Relaxed point defects in NaTbS2 (R-3m)

Each is one defect in a periodic cell, named by the atoms that it adds and removes. Nearby atoms may have rearranged, and its site needn't be the most stable one. Unless it was free, the lattice is the bulk crystal's, which may come from another functional.

S in place of one Tb atom (Na12S25Tb11, charge -4, atomic moments summing to 0.7 μB), loosely relaxed in r2SCAN:
48
Lattice="-7.9807 2.3038 -6.6209 -1.9952 -8.0634 -6.6209 -9.9759 1.1519 6.6209" pbc="T T T"
Tb -9.941 -3.407 -9.925
S -5.961 -5.729 -8.452
S -9.941 -5.744 -8.41
S -11.916 -2.295 -8.4
S -7.938 -2.305 -8.45
Na -15.941 -4.611 -6.683
Na -13.893 -1.113 -6.603
Na -9.897 -1.095 -6.621
Na -11.861 -4.654 -6.527
Na -8.019 -4.635 -6.53
Na -4.137 -4.564 -6.533
Na -6.021 -1.302 -6.534
S -7.774 -6.964 -4.925
S -13.906 -3.464 -4.866
S -9.914 -3.253 -4.928
S -3.938 -6.892 -4.784
S -17.924 -3.441 -4.848
S -5.955 -3.439 -4.783
S -11.937 0.017 -4.811
S -7.938 0.03 -4.786
S -11.051 -6.388 -3.411
Tb -13.639 -5.773 -3.34
Tb -6.066 -5.762 -3.277
Tb -11.889 -2.385 -3.312
Tb -8.023 -2.377 -3.275
Tb -15.934 -2.292 -3.339
Tb -3.921 -2.269 -3.263
Tb -9.958 1.16 -3.32
Tb -5.925 1.152 -3.305
Tb -13.995 1.258 -3.311
S -13.979 -1.164 -1.914
S -9.952 -1.134 -1.8
S -5.946 -1.116 -1.78
S -11.941 2.314 -1.802
S -7.808 -4.513 -1.673
S -1.966 -1.136 -1.739
S -12.217 -4.266 -1.489
S -15.785 1.917 -1.488
Na -11.704 -6.76 -0.301
Na -9.965 -3.442 -0.062
Na -12.313 -0.186 -0.142
Na -3.901 0.041 0.003
Na -7.965 0.115 0.096
S -10.453 0.876 1.222
S -7.955 -2.253 1.754
S -11.971 -2.294 1.855
S -13.956 1.142 1.859
Tb -9.823 -0.868 3.281

Na in place of one S atom (Na13S23Tb12, charge +1), loosely relaxed in r2SCAN:
48
Lattice="-7.9807 2.3038 -6.6209 -1.9952 -8.0634 -6.6209 -9.9759 1.1519 6.6209" pbc="T T T"
Tb -9.983 -3.463 -9.975
S -11.967 -2.304 -8.467
S -5.977 -5.788 -8.434
S -8 -2.282 -8.436
Na -9.982 -5.758 -6.907
Na -16.015 -4.592 -6.658
Na -12.403 -4.375 -6.657
Na -7.57 -4.372 -6.656
Na -9.969 -1.16 -6.668
S -8.023 -6.884 -4.934
S -3.981 -6.908 -4.866
S -9.978 -3.498 -4.935
S -5.917 -3.413 -4.852
S -11.965 0.004 -4.872
S -7.976 0.01 -4.864
S -17.971 -3.46 -4.839
S -14.025 -3.425 -4.825
Tb -13.951 -5.761 -3.353
Tb -5.985 -5.753 -3.387
Tb -11.979 -2.306 -3.354
Tb -7.978 -2.305 -3.388
Tb -13.972 1.148 -3.356
Tb -9.978 1.155 -3.389
Tb -5.996 1.154 -3.355
Tb -9.975 -5.754 -3.315
Tb -15.99 -2.32 -3.298
Tb -3.963 -2.288 -3.319
S -9.973 -1.155 -1.864
S -11.978 2.313 -1.862
S -11.963 -4.601 -1.837
S -7.968 -4.599 -1.847
S -13.957 -1.143 -1.832
S -5.986 -1.144 -1.847
S -1.973 -1.135 -1.827
S -15.952 2.312 -1.838
Na -9.993 -3.507 -0.039
Na -5.996 -3.461 -0.036
Na -13.898 -3.447 -0.05
Na -7.996 -0.484 -0.038
Na -11.97 0.003 -0.044
Na -3.99 0.008 -0.043
Na -15.922 0.06 -0.048
S -9.936 1.177 1.687
S -7.988 -2.366 1.796
S -11.944 -2.318 1.767
S -13.965 1.184 1.768
Tb -9.973 -1.134 3.271
Na -9.972 1.155 6.593

Na in place of one S atom (Na13S23Tb12, charge +3), loosely relaxed in r2SCAN:
48
Lattice="-7.9807 2.3038 -6.6209 -1.9952 -8.0634 -6.6209 -9.9759 1.1519 6.6209" pbc="T T T"
Tb -9.981 -3.223 -10.166
S -11.921 -2.358 -8.456
S -6.061 -5.817 -8.43
S -8.066 -2.343 -8.432
Na -9.974 -1.208 -6.673
Na -15.983 -4.583 -6.65
Na -12.506 -4.337 -6.623
Na -7.488 -4.328 -6.583
Na -7.987 2.3 -6.619
Na -9.986 -5.75 -6.432
S -12.073 -0.06 -4.951
S -8.033 -6.886 -4.895
S -9.982 -3.507 -4.891
S -3.946 -6.935 -4.818
S -18.01 -3.484 -4.784
S -14.05 -3.447 -4.766
S -5.889 -3.399 -4.787
S -7.978 0.05 -4.817
Tb -10.187 1.031 -3.586
Tb -5.79 1.036 -3.543
Tb -5.969 -5.756 -3.368
Tb -7.971 -2.291 -3.365
Tb -13.914 -5.763 -3.286
Tb -15.993 -2.322 -3.259
Tb -12.019 -2.336 -3.311
Tb -14.017 1.125 -3.313
Tb -9.95 -5.743 -3.185
Tb -3.952 -2.288 -3.245
S -9.968 -1.086 -1.881
S -11.915 2.28 -1.886
S -11.965 -4.586 -1.766
S -7.936 -4.583 -1.799
S -13.972 -1.154 -1.794
S -6.001 -1.084 -1.839
S -1.965 -1.134 -1.773
S -15.941 2.298 -1.769
Na -11.927 0.031 -0.09
Na -4.036 0.026 -0.05
Na -9.961 -3.478 -0.032
Na -6.043 -3.488 -0.018
Na -13.933 -3.424 -0.034
Na -7.999 -0.585 0.003
Na -15.918 0.014 -0.032
S -11.953 -2.191 1.717
S -13.861 1.112 1.724
S -9.915 1.187 1.741
S -8.016 -2.379 1.853
Tb -9.957 -1.107 3.334

Na in place of one S atom (Na13S23Tb12, charge +2, atomic moments summing to 0.4 μB), loosely relaxed in r2SCAN:
48
Lattice="-7.9807 2.3038 -6.6209 -1.9952 -8.0634 -6.6209 -9.9759 1.1519 6.6209" pbc="T T T"
Tb -9.982 -3.356 -10.062
S -11.951 -2.323 -8.466
S -6.012 -5.791 -8.438
S -8.023 -2.31 -8.44
Na -9.979 -5.761 -6.691
Na -16.002 -4.586 -6.663
Na -9.963 -1.171 -6.683
Na -12.441 -4.358 -6.644
Na -7.533 -4.348 -6.621
S -8.029 -6.883 -4.937
S -3.966 -6.917 -4.862
S -9.977 -3.508 -4.936
S -11.993 -0.011 -4.911
S -7.977 0.028 -4.86
S -17.99 -3.472 -4.826
S -14.036 -3.428 -4.815
S -5.907 -3.409 -4.83
Tb -10.064 1.105 -3.474
Tb -5.974 -5.753 -3.39
Tb -11.997 -2.32 -3.351
Tb -7.972 -2.294 -3.39
Tb -13.994 1.142 -3.351
Tb -5.904 1.101 -3.44
Tb -9.963 -5.751 -3.274
Tb -13.941 -5.749 -3.338
Tb -15.99 -2.317 -3.296
Tb -3.966 -2.288 -3.297
S -9.974 -1.134 -1.883
S -11.956 2.303 -1.88
S -11.967 -4.593 -1.821
S -7.953 -4.589 -1.841
S -13.961 -1.145 -1.831
S -5.994 -1.123 -1.847
S -1.963 -1.13 -1.828
S -15.948 2.303 -1.819
Na -13.916 -3.433 -0.051
Na -11.956 0.013 -0.077
Na -4.001 0.021 -0.061
Na -9.979 -3.499 -0.044
Na -6.005 -3.465 -0.038
Na -8.006 -0.53 -0.032
Na -15.923 0.032 -0.048
S -11.948 -2.271 1.744
S -13.93 1.159 1.743
S -9.928 1.182 1.691
S -7.994 -2.372 1.804
Tb -9.955 -1.13 3.285
Na -9.975 1.155 6.59

Tb in place of one S atom (Na12S23Tb13, charge +1, atomic moments summing to 1.2 μB), relaxed in r2SCAN:
48
Lattice="-7.9807 2.3038 -6.6209 -1.9952 -8.0634 -6.6209 -9.9759 1.1519 6.6209" pbc="T T T"
Tb -10.022 -3.445 -9.902
S -12.018 -2.251 -8.453
S -5.917 -5.786 -8.408
S -7.999 -2.274 -8.404
Na -12.653 -4.26 -6.801
Na -7.344 -4.271 -6.742
Tb -9.985 -5.722 -6.556
Na -16.086 -4.609 -6.597
Na -9.964 -1.131 -6.641
Na -7.989 2.299 -6.593
S -8.052 -6.848 -4.972
S -9.948 -3.53 -4.953
S -3.994 -6.913 -4.823
S -18.006 -3.489 -4.753
S -14.039 -3.417 -4.806
S -5.893 -3.4 -4.829
S -11.976 -0.001 -4.845
S -7.976 0.018 -4.798
Tb -6.009 -5.726 -3.377
Tb -7.95 -2.323 -3.36
Tb -13.994 1.128 -3.351
Tb -13.948 -5.756 -3.344
Tb -16.001 -2.331 -3.293
Tb -12.002 -2.302 -3.337
Tb -3.929 -2.264 -3.325
Tb -9.99 1.159 -3.316
Tb -9.976 -5.773 -3.188
Tb -5.978 1.114 -3.244
S -9.988 -1.2 -1.853
S -12.056 2.318 -1.872
S -11.974 -4.588 -1.809
S -7.953 -4.59 -1.778
S -5.957 -1.224 -1.819
S -13.955 -1.142 -1.814
S -1.941 -1.128 -1.813
S -15.956 2.277 -1.801
Na -7.985 -0.716 -0.144
Na -13.856 -3.451 0.003
Na -10.027 -3.544 0.019
Na -5.964 -3.444 -0.021
Na -11.991 -0.011 -0.028
Na -3.974 -0.009 -0.034
Na -15.915 0.084 0.01
S -9.883 1.19 1.646
S -7.993 -2.399 1.811
S -11.937 -2.313 1.794
S -13.956 1.191 1.794
Tb -9.959 -1.148 3.283

Tb in place of one S atom (Na12S23Tb13, charge +3), relaxed in r2SCAN:
48
Lattice="-7.9807 2.3038 -6.6209 -1.9952 -8.0634 -6.6209 -9.9759 1.1519 6.6209" pbc="T T T"
Tb -9.986 -3.425 -10.019
S -11.96 -2.304 -8.485
S -5.982 -5.802 -8.442
S -8.02 -2.288 -8.44
Na -12.712 -4.24 -6.81
Na -7.306 -4.23 -6.753
Na -9.971 -1.102 -6.701
Na -16.041 -4.625 -6.616
Tb -9.989 -5.736 -6.468
S -8.093 -6.835 -5.015
S -9.963 -3.567 -4.991
S -3.987 -6.921 -4.872
S -11.99 -0.01 -4.903
S -7.986 0.007 -4.865
S -17.999 -3.483 -4.845
S -14.047 -3.414 -4.804
S -5.877 -3.39 -4.826
Tb -5.945 -5.722 -3.412
Tb -12.022 -2.287 -3.356
Tb -7.929 -2.283 -3.396
Tb -13.983 1.094 -3.363
Tb -10.025 1.123 -3.419
Tb -5.965 1.129 -3.39
Tb -13.988 -5.735 -3.346
Tb -16.018 -2.334 -3.323
Tb -3.92 -2.266 -3.331
Tb -9.953 -5.746 -3.055
S -9.984 -1.186 -1.907
S -5.972 -1.144 -1.86
S -1.928 -1.116 -1.862
S -12.016 2.315 -1.924
S -11.986 -4.583 -1.825
S -7.92 -4.58 -1.823
S -13.976 -1.155 -1.841
S -15.947 2.276 -1.826
Na -8.01 -0.766 -0.167
Na -12.001 -0.013 -0.098
Na -3.933 -0.023 -0.087
Na -10.02 -3.509 0
Na -13.865 -3.448 -0.025
Na -5.961 -3.437 -0.036
Na -0.029 -0.018 -0.008
Na -15.91 0.071 -0.018
S -9.866 1.218 1.614
S -11.929 -2.286 1.743
S -13.932 1.179 1.747
S -7.992 -2.393 1.806
Tb -9.968 -1.189 3.278

Tb in place of one S atom (Na12S23Tb13, charge +5), loosely relaxed in r2SCAN:
48
Lattice="-7.9807 2.3038 -6.6209 -1.9952 -8.0634 -6.6209 -9.9759 1.1519 6.6209" pbc="T T T"
Tb -9.986 -3.233 -10.223
S -11.885 -2.378 -8.453
S -6.104 -5.839 -8.434
S -8.11 -2.364 -8.436
Na -12.734 -4.257 -6.718
Na -7.231 -4.173 -6.683
Na -9.973 -1.156 -6.696
Na -15.982 -4.622 -6.597
Na -13.997 -1.17 -6.617
Na -8.018 2.282 -6.593
Tb -9.935 -5.739 -6.304
S -3.981 -6.92 -4.852
S -8.101 -6.827 -4.917
S -9.961 -3.602 -4.919
S -12.101 -0.073 -4.949
S -7.983 0.014 -4.851
S -18.029 -3.497 -4.827
S -14.065 -3.443 -4.729
S -5.852 -3.377 -4.731
Tb -10.193 1.027 -3.629
Tb -5.796 1.034 -3.603
Tb -5.92 -5.725 -3.346
Tb -16.042 -2.349 -3.286
Tb -12.062 -2.319 -3.286
Tb -7.92 -2.264 -3.345
Tb -14.029 1.081 -3.286
Tb -13.963 -5.73 -3.244
Tb -3.918 -2.26 -3.226
Tb -9.945 -5.738 -2.925
S -9.984 -1.094 -1.921
S -11.928 2.268 -1.923
S -7.898 -4.56 -1.754
S -14.003 -1.173 -1.795
S -1.928 -1.113 -1.781
S -6.007 -1.04 -1.834
S -11.996 -4.566 -1.731
S -15.938 2.267 -1.731
Na -8.053 -0.839 -0.097
Na -11.961 0.003 -0.134
Na -3.992 0.002 -0.076
Na -10 -3.465 0.022
Na -13.912 -3.397 0.002
Na -15.886 0.02 -0.001
S -11.931 -2.153 1.726
S -13.817 1.111 1.725
S -9.819 1.25 1.68
S -8.022 -2.396 1.892
Tb -9.946 -1.159 3.376

Tb in place of one S atom (Na12S23Tb13, charge -1, atomic moments summing to 1.1 μB), relaxed in r2SCAN:
48
Lattice="-7.9807 2.3038 -6.6209 -1.9952 -8.0634 -6.6209 -9.9759 1.1519 6.6209" pbc="T T T"
Tb -10.008 -3.488 -9.832
S -5.891 -5.788 -8.401
S -12.022 -2.236 -8.428
S -7.961 -2.238 -8.388
Tb -9.964 -5.717 -6.759
Na -12.615 -4.271 -6.791
Na -7.334 -4.282 -6.742
Na -16.091 -4.604 -6.61
Na -9.98 -1.114 -6.626
Na -8 2.29 -6.577
S -8.065 -6.852 -4.981
S -9.967 -3.541 -4.966
S -4 -6.921 -4.806
S -17.994 -3.479 -4.77
S -14.053 -3.418 -4.821
S -5.905 -3.403 -4.833
S -11.973 -0.001 -4.84
S -7.996 0.004 -4.8
Tb -13.953 -5.758 -3.372
Tb -5.996 -5.743 -3.374
Tb -11.988 -2.296 -3.355
Tb -7.969 -2.311 -3.367
Tb -13.969 1.134 -3.36
Tb -16.001 -2.326 -3.29
Tb -3.933 -2.271 -3.338
Tb -9.981 -5.766 -3.237
Tb -6.027 1.146 -3.204
Tb -9.927 1.185 -3.163
S -11.973 -4.603 -1.815
S -7.961 -4.596 -1.783
S -10.007 -1.265 -1.82
S -5.949 -1.223 -1.802
S -13.952 -1.142 -1.808
S -1.939 -1.121 -1.823
S -15.961 2.295 -1.814
S -12.095 2.335 -1.827
Na -7.995 -0.677 -0.153
Na -10.031 -3.564 0.016
Na -13.848 -3.477 0.01
Na -5.965 -3.44 -0.029
Na -11.979 -0.006 -0.027
Na -3.952 -0.021 -0.01
Na -15.925 0.106 0.015
S -9.884 1.195 1.648
S -7.998 -2.395 1.794
S -11.943 -2.319 1.778
S -13.966 1.184 1.776
Tb -9.97 -1.154 3.261

Tb in place of one S atom (Na12S23Tb13, charge +2, atomic moments summing to 0.7 μB), relaxed in r2SCAN:
48
Lattice="-7.9807 2.3038 -6.6209 -1.9952 -8.0634 -6.6209 -9.9759 1.1519 6.6209" pbc="T T T"
Tb -9.986 -3.419 -9.981
S -5.966 -5.803 -8.416
S -11.959 -2.314 -8.441
S -8.011 -2.276 -8.415
Na -12.693 -4.292 -6.775
Na -7.286 -4.222 -6.744
Na -9.961 -1.111 -6.659
Na -16.07 -4.611 -6.607
Na -7.996 2.292 -6.61
Tb -9.933 -5.689 -6.456
S -8.046 -6.857 -4.962
S -9.967 -3.511 -4.938
S -11.99 -0.013 -4.864
S -3.982 -6.929 -4.82
S -17.997 -3.482 -4.805
S -14.048 -3.426 -4.787
S -5.887 -3.397 -4.787
S -7.986 0.014 -4.811
Tb -5.978 -5.737 -3.37
Tb -7.951 -2.306 -3.352
Tb -13.951 -5.754 -3.33
Tb -16.007 -2.329 -3.297
Tb -12.024 -2.298 -3.318
Tb -3.926 -2.272 -3.291
Tb -13.991 1.101 -3.331
Tb -10.029 1.119 -3.347
Tb -5.955 1.124 -3.349
Tb -9.983 -5.77 -3.145
S -9.999 -1.204 -1.868
S -12.037 2.305 -1.883
S -11.994 -4.58 -1.789
S -7.931 -4.587 -1.785
S -13.985 -1.157 -1.8
S -5.975 -1.149 -1.817
S -1.943 -1.126 -1.819
S -15.95 2.265 -1.792
Na -8.04 -0.724 -0.134
Na -13.869 -3.458 0.006
Na -10.017 -3.534 0.001
Na -5.977 -3.45 -0.008
Na -11.991 -0.009 -0.048
Na -3.941 -0.013 -0.041
Na -15.919 0.084 0.014
S -9.885 1.21 1.66
S -8 -2.388 1.823
S -11.939 -2.293 1.776
S -13.94 1.171 1.781
Tb -9.966 -1.149 3.291

Tb in place of one S atom (Na12S23Tb13, charge +4, atomic moments summing to 0.4 μB), relaxed in r2SCAN:
48
Lattice="-7.9807 2.3038 -6.6209 -1.9952 -8.0634 -6.6209 -9.9759 1.1519 6.6209" pbc="T T T"
Tb -9.984 -3.329 -10.129
S -6.03 -5.818 -8.452
S -11.929 -2.333 -8.484
S -8.056 -2.318 -8.452
Na -12.718 -4.248 -6.781
Na -7.272 -4.205 -6.734
Na -9.963 -1.123 -6.715
Na -16.02 -4.618 -6.623
Tb -9.967 -5.737 -6.414
S -8.098 -6.83 -4.993
S -9.964 -3.583 -4.979
S -3.984 -6.92 -4.874
S -18.01 -3.487 -4.851
S -12.029 -0.034 -4.936
S -7.984 0.011 -4.87
S -14.053 -3.426 -4.786
S -5.865 -3.383 -4.796
Tb -10.111 1.075 -3.527
Tb -5.879 1.083 -3.504
Tb -5.937 -5.724 -3.396
Tb -7.926 -2.276 -3.387
Tb -13.973 -5.734 -3.316
Tb -16.024 -2.34 -3.321
Tb -12.039 -2.302 -3.339
Tb -3.916 -2.262 -3.298
Tb -14.002 1.091 -3.343
Tb -9.945 -5.74 -3.018
S -9.985 -1.146 -1.922
S -5.985 -1.103 -1.861
S -11.979 2.294 -1.931
S -11.988 -4.575 -1.799
S -7.91 -4.569 -1.804
S -13.987 -1.162 -1.836
S -1.925 -1.113 -1.841
S -15.944 2.273 -1.803
Na -8.028 -0.799 -0.145
Na -11.992 -0.01 -0.118
Na -3.957 -0.011 -0.095
Na -10.009 -3.488 -0.005
Na -13.892 -3.429 -0.03
Na -5.975 -3.447 -0.036
Na -0.032 -0.019 -0.006
Na -15.901 0.052 -0.028
S -9.846 1.232 1.624
S -11.932 -2.238 1.724
S -13.89 1.156 1.726
S -8.002 -2.394 1.832
Tb -9.959 -1.173 3.305

Tb in place of one Na atom (Na11S24Tb13, charge +2), loosely relaxed in r2SCAN:
48
Lattice="-7.9807 2.3038 -6.6209 -1.9952 -8.0634 -6.6209 -9.9759 1.1519 6.6209" pbc="T T T"
Tb -9.977 -3.431 -9.888
S -9.978 -5.762 -8.429
S -5.989 -5.751 -8.433
S -11.982 -2.316 -8.43
S -7.972 -2.314 -8.435
Na -15.89 -4.6 -6.617
Na -11.965 -4.621 -6.622
Na -7.994 -4.613 -6.637
Na -4.025 -4.552 -6.621
Na -10.02 -1.214 -6.622
Na -5.953 -1.209 -6.622
S -3.929 -6.953 -4.919
S -18.02 -3.488 -4.92
S -7.985 0.072 -4.919
S -7.985 -6.928 -4.815
S -13.953 -3.453 -4.811
S -9.992 -3.456 -4.818
S -5.989 -3.456 -4.835
S -11.975 -0.008 -4.816
Tb -13.987 -5.751 -3.356
Tb -9.964 -5.752 -3.358
Tb -6.009 -5.748 -3.313
Tb -15.935 -2.288 -3.301
Tb -11.967 -2.276 -3.31
Tb -7.986 -2.334 -3.313
Tb -4.016 -2.325 -3.322
Tb -13.938 1.136 -3.31
Tb -9.997 1.142 -3.265
Tb -5.965 1.143 -3.27
S -7.977 -4.608 -1.813
S -13.967 -1.156 -1.789
S -9.959 -1.154 -1.806
S -5.999 -1.156 -1.815
S -11.969 2.321 -1.805
S -11.969 -4.679 -1.703
S -1.932 -1.118 -1.701
S -16.023 2.34 -1.707
Na -5.989 -3.456 -0.003
Na -9.936 -3.395 -0.002
Na -11.963 0.003 0.01
Na -7.984 0.004 -0.001
Na -4.066 -0.007 -0.003
S -11.978 -2.297 1.806
S -7.97 -2.294 1.809
S -13.964 1.138 1.811
S -9.977 1.15 1.802
Tb -9.979 -1.178 3.264
Tb -9.974 1.152 6.619
